Relaxed point defects in Sr3Ga3Ge2SbO14 (P321)

Each is one defect in a periodic cell, named by the atoms that it adds and removes. Nearby atoms may have rearranged, and its site needn't be the most stable one. Unless it was free, the lattice is the bulk crystal's, which may come from another functional.

One interstitial Cu atom (CuGa9Ge6O42Sb3Sr9, charge +1), loosely relaxed in r2SCAN:
70
Lattice="8.3803 0 -5.1301 -4.1901 7.2575 -5.1301 4.1901 7.2575 5.1301" pbc="T T T"
Ga 2.219 7.27 -7.765
Ga 5.068 9.058 -7.819
Ga 5.094 5.372 -7.636
O 1.177 8.519 -6.85
O 6.762 9.321 -6.898
O 4.631 3.878 -6.682
O 3.014 6.284 -6.426
O 5.713 6.57 -6.351
O 4.08 8.858 -6.288
Sr -0.465 7.346 -5.405
Sr 6.626 3.115 -5.168
Sr 2.471 4.073 -5.221
Sb -4.085 7.244 -5.172
Sb 4.202 7.252 -5.155
Sr 2.411 10.375 -5.179
Sr 6.605 11.39 -5.209
Sr 7.85 7.277 -4.994
O 4.258 2.401 -4.207
O 0.069 9.732 -4.204
O 8.363 9.69 -4.131
O 4.004 5.657 -3.996
O -2.593 7.934 -4.014
O 2.813 8.131 -4.036
O 8.236 12.938 -3.974
O 7.359 1.018 -3.862
O 5.633 7.869 -3.947
O 9.017 3.415 -3.522
O 6.802 5.096 -3.485
O 4.906 10.637 -3.462
O 2.62 12.262 -3.464
O 5.168 13.439 -3.49
O 0.858 3.499 -3.4
O 9.396 6.163 -3.43
O -1.689 4.726 -3.31
O 0.537 6.41 -3.229
Ge 8.397 4.878 -2.717
Ge 4.238 12.112 -2.721
Ga 1.106 1.817 -2.602
Ge -0.051 4.804 -2.615
Ga 5.207 5.523 -2.605
Cu -1.212 7.244 -2.629
Ga 5.241 9.026 -2.574
Ge 4.268 2.449 -2.48
Ga 2.09 7.358 -2.538
Ge -0.016 9.716 -2.472
Ge 8.391 9.629 -2.399
O 2.715 2.081 -1.681
O 4.759 3.959 -1.683
O 0.444 11.237 -1.67
O 9.472 8.451 -1.628
O 1.065 8.59 -1.592
O 6.819 9.286 -1.632
O -0.073 1.586 -1.21
O 2.857 6.356 -1.21
O 11.322 6.36 -1.161
O 5.62 6.623 -1.198
O 3.989 8.866 -1.245
O 1.536 13.808 -1.202
O 8.396 4.832 -0.983
O 4.27 12.14 -0.983
O 0.029 4.792 -0.887
Sr 2.445 4.14 -0.066
Sr 2.328 10.396 -0.091
Sb 4.174 7.301 -0.032
Sr 7.773 7.257 -0.05
O 5.656 7.945 1.133
O 3.992 5.736 1.174
O 2.923 8.273 1.167
Ga 5.216 5.484 2.517
Ga 2.223 7.294 2.564

One interstitial Cu atom (CuGa9Ge6O42Sb3Sr9, charge +3), loosely relaxed in r2SCAN:
70
Lattice="8.3803 0 -5.1301 -4.1901 7.2575 -5.1301 4.1901 7.2575 5.1301" pbc="T T T"
Ga 2.269 7.058 -7.887
Ga 5.207 9.124 -7.753
Ga 5.234 5.523 -7.685
O 0.779 8.1 -6.895
O 4.702 4.019 -6.73
O 5.676 6.669 -6.301
O 4.265 9.047 -6.155
O 2.731 6.796 -6.06
Cu 1.627 8.069 -5.268
Sr 6.446 11.352 -5.152
Sr 6.545 3.185 -5.128
Sr -0.943 6.958 -5.139
Sr 2.433 4.219 -5.032
Sr 7.887 7.222 -5.046
Sb 4.413 7.421 -5.05
Sr 2.53 10.848 -5.013
O 0.376 9.157 -4.42
O 8.356 9.839 -4.171
O 4.119 2.44 -4.084
O 6.976 1.061 -3.953
O -2.853 7.894 -3.947
O 5.778 8.067 -3.862
O 2.845 8.268 -3.936
O 3.998 5.898 -3.843
O 7.96 13.149 -3.637
O 0.542 3.344 -3.514
O 8.739 3.342 -3.519
O -1.615 5.093 -3.496
O 6.73 5.208 -3.502
O 9.408 6.041 -3.488
O 1.052 6.07 -3.548
O 5.308 13.173 -3.544
O 4.585 10.573 -3.433
O 2.724 12.732 -3.401
Ge 0.006 4.857 -2.739
Ge 8.3 4.878 -2.728
Ge 0.23 9.477 -2.631
Ge 4.206 12.122 -2.64
Ga 5.185 5.446 -2.476
Ga 2.252 7.103 -2.499
Ga 10.46 7.268 -2.534
Ge 4.128 2.374 -2.356
Ga 5.212 9.116 -2.447
Ge 8.333 9.787 -2.429
O -1.45 9.789 -2.183
O 1.18 10.875 -2.155
O 0.934 8.174 -1.681
O 9.312 8.489 -1.711
O 2.536 2.183 -1.589
O 4.938 3.774 -1.64
O 6.758 9.592 -1.592
O 3.897 8.609 -1.285
O -0.241 1.552 -1.232
O 3.003 6.088 -1.192
O 11.096 6.326 -1.08
O 5.699 6.496 -1.059
O -0.013 4.868 -1.008
O 8.383 4.924 -0.999
O 1.203 13.565 -0.996
O 4.25 12.061 -0.915
Sb 4.186 7.127 0.047
Sr 7.815 7.328 0.043
Sb 12.403 7.299 0.009
Sr 2.43 10.272 0.001
Sr 2.227 4.12 0.089
O 2.845 8.084 1.135
O 4.025 5.514 1.197
O 5.583 7.853 1.243
Ga 5.242 5.445 2.542
Ga 5.166 9.061 2.55

One interstitial Cu atom (CuGa9Ge6O42Sb3Sr9, charge -1), loosely relaxed in r2SCAN:
70
Lattice="8.3803 0 -5.1301 -4.1901 7.2575 -5.1301 4.1901 7.2575 5.1301" pbc="T T T"
Ga 5.089 9.057 -7.756
Ga 2.317 7.348 -7.694
Ga 5.058 5.524 -7.642
O 3.467 8.888 -6.934
O 4.997 3.829 -6.831
O 0.807 8.18 -6.763
O 6.605 9.535 -6.756
O 3.179 6.032 -6.659
O 5.708 6.727 -6.372
Sr 2.63 10.765 -5.195
Sr 6.615 3.121 -5.068
Sr 2.377 4.129 -5.058
Sb 4.176 7.172 -5.122
Sr 6.62 11.433 -5.095
Sr -0.868 7.073 -5.024
Sr 7.669 7.202 -4.979
Cu 1.587 8.313 -5.038
O 6.839 0.788 -4.247
O 4.242 2.358 -4.092
O -0.232 9.532 -4.111
O 8.323 9.668 -4.144
O 8.316 12.859 -4.111
O 4.104 5.484 -4.004
O -2.891 7.935 -4.018
O 9.039 3.383 -3.61
O 9.456 6.09 -3.594
O 0.513 3.384 -3.471
O -1.623 5.175 -3.456
O 5.678 7.601 -3.526
O 2.558 8.737 -3.49
O 4.819 10.602 -3.481
O 6.853 5.053 -3.437
O 1.037 6.129 -3.433
O 2.682 12.412 -3.398
O 5.295 13.322 -3.436
Ge 8.485 4.846 -2.78
Ge -0.042 4.892 -2.684
Ge 4.282 12.112 -2.651
Ga 5.268 5.609 -2.576
Ga 1.017 12.672 -2.561
Ga 5.221 9.05 -2.518
Ge 4.208 2.41 -2.359
Ga 2.034 7.38 -2.402
Ge -0.132 9.603 -2.374
Ge 8.383 9.673 -2.41
O 2.567 2.301 -1.676
O 9.276 8.298 -1.72
O 0.605 11.081 -1.684
O 4.893 3.882 -1.646
O 6.796 9.582 -1.617
O 0.706 8.308 -1.475
O -0.259 1.559 -1.279
O 11.324 6.213 -1.339
O 1.416 13.903 -1.273
O 3.03 6.362 -1.242
O 4.114 8.875 -1.073
O 0.004 4.859 -0.954
O 8.572 4.889 -1.042
O 5.769 6.446 -1
O 4.202 12.064 -0.918
Sr 2.428 4.192 -0.042
Sb 4.289 7.25 0.029
Sr 7.907 7.28 0.113
Sr 2.382 10.361 0.053
O 4.076 5.633 1.154
O 5.713 7.947 1.203
O 2.953 8.187 1.165
Ga 2.15 7.259 2.515
Ga 5.194 9.068 2.553
Sb 4.11 7.224 5.027

One interstitial Cu atom (CuGa9Ge6O42Sb3Sr9, atomic moments summing to 0.7 μB), loosely relaxed in r2SCAN:
70
Lattice="8.3803 0 -5.1301 -4.1901 7.2575 -5.1301 4.1901 7.2575 5.1301" pbc="T T T"
Ga 2.22 7.271 -7.766
Ga 5.071 9.064 -7.819
Ga 5.098 5.369 -7.635
O 6.755 9.356 -6.88
O 1.169 8.515 -6.842
O 4.637 3.874 -6.669
O 3.005 6.276 -6.429
O 5.724 6.564 -6.35
O 4.077 8.868 -6.29
Sr -0.473 7.347 -5.403
Sr 6.632 3.116 -5.172
Sr 2.468 4.085 -5.218
Sb -4.085 7.246 -5.179
Sr 2.413 10.368 -5.181
Sr 6.61 11.395 -5.21
Sb 4.201 7.253 -5.148
Sr 7.845 7.28 -5.006
O 4.261 2.402 -4.204
O 0.074 9.741 -4.204
O 8.361 9.688 -4.127
O 3.985 5.652 -3.974
O -2.584 7.952 -4.023
O 2.822 8.15 -4.016
O 8.23 12.934 -3.969
O 7.357 1.033 -3.854
O 5.649 7.858 -3.927
O 9.026 3.425 -3.53
O 6.798 5.084 -3.49
O 4.918 10.641 -3.465
O 2.62 12.247 -3.475
O 5.156 13.45 -3.497
O 0.859 3.499 -3.414
O 9.387 6.173 -3.44
O -1.695 4.686 -3.307
O 0.545 6.405 -3.252
Ge 8.397 4.882 -2.721
Ge 4.238 12.115 -2.725
Ge -0.052 4.806 -2.623
Ga 5.207 5.522 -2.603
Cu -1.225 7.241 -2.636
Ga 5.244 9.028 -2.572
Ge 4.266 2.45 -2.476
Ga 2.087 7.344 -2.538
Ge -0.019 9.703 -2.469
Ge 8.389 9.63 -2.394
O 2.709 2.091 -1.677
O 4.768 3.956 -1.673
O 0.458 11.226 -1.665
O 9.462 8.442 -1.623
O 1.067 8.582 -1.581
O 6.817 9.299 -1.618
O -0.096 1.588 -1.234
O 2.859 6.35 -1.205
O 11.316 6.347 -1.171
O 5.63 6.621 -1.197
O 3.993 8.871 -1.242
O 1.546 13.814 -1.22
O 8.396 4.841 -0.985
O 4.262 12.139 -0.984
O 0.041 4.783 -0.891
Sr 2.446 4.142 -0.067
Sr 7.771 7.26 -0.052
Sr 2.331 10.388 -0.094
Sb 4.177 7.299 -0.03
O 5.665 7.943 1.133
O 3.989 5.731 1.181
O 2.922 8.278 1.169
Ga 5.22 5.473 2.517
Ga 5.292 9.079 2.521
Ga 2.222 7.296 2.562

One interstitial Cu atom (CuGa9Ge6O42Sb3Sr9, charge +2, atomic moments summing to 1 μB), loosely relaxed in r2SCAN:
70
Lattice="8.3803 0 -5.1301 -4.1901 7.2575 -5.1301 4.1901 7.2575 5.1301" pbc="T T T"
Ga 2.226 7.104 -7.837
Ga 5.223 5.52 -7.707
Ga 5.202 9.094 -7.707
O 0.756 8.132 -6.935
O 4.733 3.998 -6.755
O 5.657 6.673 -6.331
O 4.133 8.964 -6.199
O 2.717 6.656 -6.075
Cu 1.59 8.065 -5.223
Sr 6.532 3.192 -5.112
Sr 2.419 4.208 -5.061
Sr -0.93 7.006 -5.133
Sr 7.829 7.241 -5.062
Sb 4.344 7.345 -5.061
Sr 2.57 10.759 -5.069
Sr 6.524 11.373 -5.124
O 0.295 9.253 -4.303
O 8.378 9.795 -4.161
O 4.127 2.46 -4.139
O 6.976 1.045 -3.957
O -2.845 7.923 -3.951
O 4.066 5.76 -3.915
O 5.739 8.022 -3.908
O 2.905 8.217 -3.887
O 7.992 13.122 -3.709
O 0.534 3.349 -3.516
O 8.832 3.345 -3.507
O -1.614 5.105 -3.509
O 6.783 5.182 -3.49
O 1.034 6.092 -3.508
O 9.427 6.067 -3.516
O 4.636 10.576 -3.457
O 5.297 13.195 -3.543
O 2.69 12.615 -3.442
Ge -0.006 4.855 -2.734
Ge 8.364 4.878 -2.734
Ge 4.205 12.112 -2.664
Ga 5.213 5.437 -2.502
Ga 2.208 7.17 -2.474
Ga 10.477 7.275 -2.545
Ga 5.21 9.08 -2.495
Ge 0.153 9.526 -2.547
Ge 4.126 2.372 -2.411
Ge 8.343 9.76 -2.423
O -1.505 9.634 -1.929
O 0.957 10.973 -1.933
O 4.925 3.777 -1.664
O 9.31 8.457 -1.698
O 2.528 2.235 -1.636
O 0.964 8.254 -1.616
O 6.754 9.575 -1.625
O -0.254 1.591 -1.225
O 2.996 6.146 -1.196
O 3.948 8.676 -1.237
O 11.143 6.331 -1.108
O 5.709 6.515 -1.099
O 1.254 13.724 -1.088
O -0.016 4.866 -1.003
O 8.43 4.907 -1.003
O 4.208 12.062 -0.937
Sr 2.279 4.115 0.047
Sb 4.217 7.158 0.03
Sb 12.429 7.319 0.008
Sr 2.432 10.282 0.008
Sr 7.822 7.315 0.063
O 4.035 5.543 1.171
O 5.622 7.864 1.226
O 2.909 8.117 1.17
Ga 5.227 5.456 2.543
Ga 5.155 9.05 2.541
